Relaxed crystal structures

UOCl4 (I4/m), relaxed in r2SCAN+D4:
{"group": "I4/m", "cell": {"a": 8.933, "c": 4.083}, "sites": [["U", "2a", 0, 0, 0], ["O", "2b", 0, 0, 0.5], ["Cl", "8h", 0.0708, 0.2676, 0]]}

UO3 (P-3m1), relaxed in r2SCAN+D4:
{"group": "P-3m1", "cell": {"a": 3.777, "c": 4.114}, "sites": [["U", "1a", 0, 0, 0], ["O", "1b", 0, 0, 0.5], ["O", "2d", "1/3", "2/3", 0.1161]]}

UO3 (P63/mmc), relaxed in r2SCAN+D4:
{"group": "P6_3/mmc", "cell": {"a": 3.775, "c": 8.232}, "sites": [["U", "2a", 0, 0, 0], ["O", "2b", 0, 0, 0.25], ["O", "4f", "1/3", "2/3", 0.0585]]}

Bi2UO6 (P-3m1), relaxed in r2SCAN+D4:
{"group": "P-3m1", "cell": {"a": 3.892, "c": 9.459}, "sites": [["Bi", "2d", "1/3", "2/3", 0.3408], ["U", "1a", 0, 0, 0], ["O", "2c", 0, 0, 0.2101], ["O", "2d", "1/3", "2/3", 0.0532], ["O", "2d", "1/3", "2/3", 0.5847]]}

UO3 (P-1), relaxed in r2SCAN+D4:
{"group": "P-1", "cell": {"a": 5.878, "b": 3.844, "c": 5.202, "alpha": 78.72, "beta": 97.61, "gamma": 69.98}, "sites": [["U", "1a", 0, 0, 0], ["U", "1f", 0.5, 0, 0.5], ["O", "2i", 0.3428, 0.6438, 0.2797], ["O", "2i", 0.6883, 0.9752, 0.2397], ["O", "2i", 0.0478, 0.2997, 0.2351]]}

Y2UO6 (P-3m1), relaxed in r2SCAN+D4:
{"group": "P-3m1", "cell": {"a": 3.826, "c": 9.012}, "sites": [["Y", "2d", "1/3", "2/3", 0.344], ["U", "1a", 0, 0, 0], ["O", "2c", 0, 0, 0.2176], ["O", "2d", "1/3", "2/3", 0.0629], ["O", "2d", "1/3", "2/3", 0.5945]]}

Y2UO6 (Immm), relaxed in r2SCAN+D4:
{"group": "Immm", "cell": {"a": 3.809, "b": 11.033, "c": 5.312}, "sites": [["U", "2a", 0, 0, 0], ["Y", "4g", 0, 0.3333, 0], ["O", "4j", 0.5, 0, 0.233], ["O", "8l", 0, 0.1565, 0.2411]]}

UO3 (Pm-3m), relaxed in r2SCAN+D4:
{"group": "Pm-3m", "cell": {"a": 4.135}, "sites": [["U", "1a", 0, 0, 0], ["O", "3d", 0.5, 0, 0]]}

UO3 (Immm), relaxed in r2SCAN+D4:
{"group": "Immm", "cell": {"a": 3.974, "b": 10.094, "c": 5.258}, "sites": [["U", "4g", 0, 0.3316, 0], ["O", "4j", 0.5, 0, 0.2754], ["O", "8l", 0, 0.1794, 0.2652]]}

HgUO4 (R-3m), relaxed in r2SCAN+D4:
{"group": "R-3m", "cell": {"a": 3.81, "c": 18.566}, "sites": [["U", "3a", 0, 0, 0], ["Hg", "3b", 0, 0, 0.5], ["O", "6c", 0, 0, 0.1095], ["O", "6c", 0, 0, 0.3592]]}

HgU2O7 (R3m), relaxed in r2SCAN+D4:
{"group": "R3m", "cell": {"a": 3.781, "c": 30.93}, "sites": [["Hg", "3a", 0, 0, 0.499], ["U", "3a", 0, 0, 0.064], ["U", "3a", 0, 0, 0.9311], ["O", "3a", 0, 0, -0.0028], ["O", "3a", 0, 0, 0.1297], ["O", "3a", 0, 0, 0.8642], ["O", "3a", 0, 0, 0.4135], ["O", "3a", 0, 0, 0.2478], ["O", "3a", 0, 0, 0.7153], ["O", "3a", 0, 0, 0.6129]]}
